Relaxed structures: F-43m ScAuSn(110) on P63/mmc MoTe2(0001)

3 cells of ScAuSn(110) on 8 of MoTe2(0001), with [001] along [1-100]; the film is strained by +3.7% and −4.8% in the plane and +1.4% along its normal. The learned potential PET-MAD placed the film on the substrate, for up to three pairs of terminations. DFT then relaxed up to 6 Å on each side of the interface, with the rest of the substrate held and the rest of the film rigid, and the same atoms of each slab alone.

The interface (30 Au, 32 Mo, 30 Sc, 30 Sn and 64 Te atoms), relaxed in r2SCAN+rVV10:
186
Lattice="0 6.1415 0 -14.1833 0 0 0 0 64" pbc="T T F"
Te -12.415 1.024 7.599
Te -8.869 1.024 7.599
Te -5.324 1.024 7.599
Te -1.778 1.024 7.599
Te -10.642 4.094 7.599
Te -7.097 4.094 7.599
Te -3.551 4.094 7.599
Te -0.005 4.094 7.599
Mo -10.644 2.048 9.389
Mo -7.099 2.048 9.389
Mo -3.553 2.048 9.389
Mo -0.007 2.048 9.389
Mo -12.417 5.119 9.389
Mo -8.871 5.119 9.389
Mo -5.326 5.119 9.389
Mo -1.78 5.119 9.389
Te -12.416 1.024 11.182
Te -8.87 1.024 11.182
Te -5.325 1.024 11.182
Te -1.779 1.024 11.182
Te -10.643 4.094 11.182
Te -7.098 4.094 11.182
Te -3.552 4.094 11.182
Te -0.006 4.094 11.182
Te -10.637 2.047 14.66
Te -7.092 2.047 14.66
Te -3.546 2.047 14.66
Te 0 2.047 14.66
Te -12.41 5.118 14.66
Te -8.865 5.118 14.66
Te -5.319 5.118 14.66
Te -1.773 5.118 14.66
Mo -12.41 1.024 16.456
Mo -8.865 1.024 16.456
Mo -5.319 1.024 16.456
Mo -1.773 1.024 16.456
Mo -10.637 4.094 16.456
Mo -7.092 4.094 16.456
Mo -3.546 4.094 16.456
Mo 0 4.094 16.456
Te -10.637 2.047 18.251
Te -7.092 2.047 18.251
Te -3.546 2.047 18.251
Te 0 2.047 18.251
Te -12.41 5.118 18.251
Te -8.865 5.118 18.251
Te -5.319 5.118 18.251
Te -1.773 5.118 18.251
Te -12.41 1.024 21.78
Te -8.865 1.024 21.78
Te -5.319 1.024 21.78
Te -1.773 1.024 21.78
Te -10.637 4.094 21.78
Te -7.092 4.094 21.78
Te -3.546 4.094 21.78
Te 0 4.094 21.78
Mo -10.637 2.047 23.575
Mo -7.092 2.047 23.575
Mo -3.546 2.047 23.575
Mo 0 2.047 23.575
Mo -12.41 5.118 23.575
Mo -8.865 5.118 23.575
Mo -5.319 5.118 23.575
Mo -1.773 5.118 23.575
Te -12.41 1.024 25.371
Te -8.865 1.024 25.371
Te -5.319 1.024 25.371
Te -1.773 1.024 25.371
Te -10.637 4.094 25.371
Te -7.092 4.094 25.371
Te -3.546 4.094 25.371
Te 0 4.094 25.371
Te -14.171 2.032 28.816
Te -3.551 2.031 28.818
Te -10.628 2.059 28.847
Te -7.098 2.057 28.845
Te -1.77 5.058 28.799
Te -12.396 5.084 28.866
Te -8.862 5.097 28.931
Te -5.328 5.081 28.855
Mo -1.766 0.945 30.557
Mo -12.397 1.012 30.612
Mo -5.33 1 30.604
Mo -3.524 4.09 30.636
Mo -0.024 4.083 30.637
Mo -8.863 1.062 30.651
Mo -10.666 4.061 30.706
Mo -7.051 4.062 30.701
Te -3.521 1.998 32.319
Te -0.023 1.999 32.338
Te -10.656 2.002 32.468
Te -7.066 2.001 32.457
Te -12.451 5.145 32.482
Te -5.274 5.142 32.492
Te -1.77 5.091 32.487
Te -8.859 5.15 32.452
Sn -8.785 2.553 35.325
Au -1.679 4.112 35.344
Sn -13.445 2.579 35.389
Sn -4.081 2.578 35.402
Sc -13.46 5.642 35.429
Sc -4.079 5.637 35.433
Au -11.115 4.141 35.515
Au -6.427 4.121 35.493
Sc -8.774 5.633 35.46
Sc -1.676 2.652 37.644
Au -13.512 1.085 37.745
Au -8.768 1.101 37.742
Au -4.03 1.079 37.747
Sc -11.129 2.639 37.719
Sc -6.414 2.638 37.712
Sn -1.678 5.72 37.672
Sn -11.139 5.761 37.734
Sn -6.402 5.753 37.724
Sn -13.498 2.647 40.02
Sn -8.771 2.647 40.02
Sn -4.043 2.647 40.02
Au -11.134 4.172 40.02
Au -6.407 4.172 40.02
Au -1.679 4.172 40.02
Sc -13.498 5.698 40.02
Sc -8.77 5.698 40.02
Sc -4.043 5.698 40.02
Au -13.498 1.101 42.332
Au -8.77 1.101 42.332
Au -4.043 1.101 42.332
Sc -11.134 2.627 42.332
Sc -6.407 2.627 42.332
Sc -1.679 2.627 42.332
Sn -11.134 5.718 42.332
Sn -6.407 5.718 42.332
Sn -1.679 5.718 42.332
Sn -13.498 2.647 44.644
Sn -8.771 2.647 44.644
Sn -4.043 2.647 44.644
Au -11.134 4.172 44.644
Au -6.407 4.172 44.644
Au -1.679 4.172 44.644
Sc -13.498 5.698 44.644
Sc -8.77 5.698 44.644
Sc -4.043 5.698 44.644
Au -13.498 1.101 46.956
Au -8.77 1.101 46.956
Au -4.043 1.101 46.956
Sc -11.134 2.627 46.956
Sc -6.407 2.627 46.956
Sc -1.679 2.627 46.956
Sn -11.134 5.718 46.956
Sn -6.407 5.718 46.956
Sn -1.679 5.718 46.956
Sn -13.498 2.647 49.268
Sn -8.771 2.647 49.268
Sn -4.043 2.647 49.268
Au -11.134 4.172 49.268
Au -6.407 4.172 49.268
Au -1.679 4.172 49.268
Sc -13.498 5.698 49.268
Sc -8.77 5.698 49.268
Sc -4.043 5.698 49.268
Au -13.498 1.101 51.58
Au -8.77 1.101 51.58
Au -4.043 1.101 51.58
Sc -11.134 2.627 51.58
Sc -6.407 2.627 51.58
Sc -1.679 2.627 51.58
Sn -11.134 5.718 51.58
Sn -6.407 5.718 51.58
Sn -1.679 5.718 51.58
Sn -13.499 2.653 53.904
Sn -8.772 2.653 53.904
Sn -4.044 2.653 53.904
Au -11.133 4.203 53.883
Au -6.405 4.203 53.883
Au -1.678 4.203 53.883
Sc -13.497 5.69 53.905
Sc -8.769 5.69 53.905
Sc -4.042 5.69 53.905
Sc -11.133 2.513 56.058
Sc -6.405 2.513 56.058
Sc -1.678 2.513 56.058
Au -13.497 0.927 56.172
Au -8.769 0.927 56.172
Au -4.041 0.927 56.172
Sn -11.136 5.56 56.443
Sn -6.408 5.56 56.443
Sn -1.68 5.56 56.443

The strained slab of F-43m ScAuSn(110) alone (30 Au, 30 Sc and 30 Sn atoms), relaxed in r2SCAN+rVV10:
90
Lattice="0 6.1415 0 -14.1833 0 0 0 0 34.56" pbc="T T F"
Sn -13.497 2.376 6.607
Sn -8.769 2.376 6.607
Sn -4.041 2.376 6.607
Au -11.133 3.945 6.958
Au -6.405 3.945 6.958
Au -1.677 3.944 6.958
Sc -13.497 5.505 7.041
Sc -8.769 5.505 7.041
Sc -4.041 5.505 7.041
Au -13.499 1.066 9.203
Au -8.771 1.066 9.203
Au -4.043 1.066 9.203
Sc -11.135 2.582 9.196
Sc -6.407 2.583 9.196
Sc -1.68 2.583 9.196
Sn -11.134 5.684 9.176
Sn -6.407 5.684 9.176
Sn -1.679 5.684 9.176
Sn -13.499 2.616 11.501
Sn -8.772 2.616 11.501
Sn -4.044 2.616 11.501
Au -11.135 4.141 11.501
Au -6.407 4.141 11.501
Au -1.68 4.141 11.501
Sc -13.499 5.667 11.501
Sc -8.771 5.667 11.501
Sc -4.044 5.667 11.501
Au -13.499 1.07 13.813
Au -8.771 1.07 13.813
Au -4.044 1.07 13.813
Sc -11.135 2.596 13.813
Sc -6.407 2.596 13.813
Sc -1.68 2.596 13.813
Sn -11.135 5.687 13.813
Sn -6.408 5.687 13.813
Sn -1.68 5.687 13.813
Sn -13.499 2.616 16.125
Sn -8.772 2.616 16.125
Sn -4.044 2.616 16.125
Au -11.135 4.141 16.125
Au -6.407 4.141 16.125
Au -1.68 4.141 16.125
Sc -13.499 5.667 16.125
Sc -8.771 5.667 16.125
Sc -4.044 5.667 16.125
Au -13.499 1.07 18.437
Au -8.771 1.07 18.437
Au -4.044 1.07 18.437
Sc -11.135 2.596 18.437
Sc -6.407 2.596 18.437
Sc -1.68 2.596 18.437
Sn -11.135 5.687 18.437
Sn -6.408 5.687 18.437
Sn -1.68 5.687 18.437
Sn -13.499 2.616 20.749
Sn -8.772 2.616 20.749
Sn -4.044 2.616 20.749
Au -11.135 4.141 20.749
Au -6.407 4.141 20.749
Au -1.68 4.141 20.749
Sc -13.499 5.667 20.749
Sc -8.771 5.667 20.749
Sc -4.044 5.667 20.749
Au -13.499 1.07 23.061
Au -8.771 1.07 23.061
Au -4.044 1.07 23.061
Sc -11.135 2.596 23.061
Sc -6.407 2.596 23.061
Sc -1.68 2.596 23.061
Sn -11.135 5.687 23.061
Sn -6.408 5.687 23.061
Sn -1.68 5.687 23.061
Sn -13.5 2.622 25.385
Sn -8.773 2.622 25.385
Sn -4.045 2.622 25.385
Au -11.134 4.172 25.364
Au -6.406 4.172 25.364
Au -1.679 4.172 25.364
Sc -13.498 5.658 25.386
Sc -8.77 5.658 25.386
Sc -4.043 5.658 25.386
Sc -11.134 2.482 27.539
Sc -6.407 2.482 27.539
Sc -1.679 2.482 27.539
Au -13.498 0.896 27.653
Au -8.77 0.896 27.653
Au -4.042 0.896 27.653
Sn -11.137 5.529 27.924
Sn -6.409 5.529 27.924
Sn -1.681 5.529 27.924
